Relaxed surfaces of NbPt2 (Immm)

Miller indices refer to the conventional cell with roughly a = 2.8 Å, b = 8.5 Å, c = 4.0 Å. A slab's termination, or an adsorbate's site, needn't be the most stable one. Unless it was free, the lattice is the bulk crystal's, which may come from another functional.

A (101) slab (7 Nb and 14 Pt atoms), relaxed in r2SCAN:
21
Lattice="4.8618 0 0 -2.4309 4.2597 0 0 0 28.5342" pbc="T T F"
Nb 1.219 0 7.385
Pt 3.675 1.371 7.377
Pt 1.245 2.888 7.377
Nb 3.403 0 9.652
Pt 0.886 1.372 9.663
Pt -1.545 2.888 9.663
Nb 1.606 0 11.981
Pt 4.031 1.399 11.979
Pt 1.6 2.86 11.979
Nb 4.858 0 14.267
Pt 2.427 1.401 14.267
Pt -0.004 2.859 14.267
Nb 3.248 0 16.553
Pt 0.822 1.399 16.555
Pt -1.609 2.86 16.555
Nb 1.45 0 18.882
Pt 3.968 1.372 18.871
Pt 1.537 2.888 18.871
Nb 3.635 0 21.149
Pt 1.178 1.371 21.157
Pt -1.253 2.888 21.157

A (010) slab (4 Nb and 8 Pt atoms), relaxed in r2SCAN:
12
Lattice="2.8082 0 0 0 3.9688 0 0 0 30.3599" pbc="T T F"
Pt 0 0 7.445
Nb 1.404 1.984 8.82
Pt 0 0 10.232
Pt 1.404 1.984 11.652
Nb 0 0 13.047
Pt 1.404 1.984 14.447
Pt 0 0 15.913
Nb 1.404 1.984 17.312
Pt 0 0 18.708
Pt 1.404 1.984 20.128
Nb 0 0 21.54
Pt 1.404 1.984 22.915

A (031) slab (7 Nb and 14 Pt atoms), relaxed in r2SCAN:
21
Lattice="2.8082 0 0 1.4041 7.3202 0 0 0 28.6684" pbc="T T F"
Pt 2.808 1.639 7.357
Pt 2.808 6.515 7.412
Nb 1.404 4.056 7.573
Pt 1.404 2.391 9.724
Nb 1.404 7.296 9.686
Pt 2.808 4.868 9.754
Pt 1.404 0.788 11.993
Nb 2.808 3.218 12.023
Pt 1.404 5.661 12.059
Pt 2.808 1.562 14.344
Pt 1.404 4.029 14.325
Nb 2.808 6.455 14.334
Nb 1.404 2.372 16.645
Pt 1.404 7.249 16.61
Pt 2.808 4.803 16.676
Pt 1.404 0.722 18.915
Pt 2.808 3.199 18.944
Nb 1.404 5.615 18.983
Nb 2.808 1.535 21.095
Pt 1.404 3.951 21.311
Pt 2.808 6.396 21.256

A (051) slab (10 Nb and 20 Pt atoms), relaxed in r2SCAN:
30
Lattice="2.8082 0 0 1.4041 10.7977 0 0 0 29.8792" pbc="T T F"
Pt 2.808 2.163 7.444
Nb 2.808 10.664 8.1
Pt 1.404 8.269 8.362
Pt 2.808 5.898 8.911
Nb 1.404 3.497 9.46
Pt 2.808 1.117 10.07
Pt 2.808 9.483 10.53
Nb 1.404 7.115 10.983
Pt 2.808 4.76 11.523
Pt 1.404 2.397 12.115
Nb 1.404 10.785 12.599
Pt 2.808 8.397 13.081
Pt 1.404 6.018 13.645
Nb 2.808 3.658 14.163
Pt 1.404 1.278 14.673
Pt 1.404 9.663 15.207
Nb 2.808 7.282 15.716
Pt 1.404 4.923 16.234
Pt 2.808 2.543 16.798
Nb 1.404 0.156 17.28
Pt 1.404 8.544 17.765
Pt 2.808 6.181 18.356
Nb 1.404 3.826 18.896
Pt 2.808 1.457 19.349
Pt 2.808 9.823 19.809
Nb 1.404 7.444 20.419
Pt 2.808 5.043 20.968
Pt 1.404 2.672 21.517
Nb 2.808 0.277 21.779
Pt 2.808 8.778 22.435
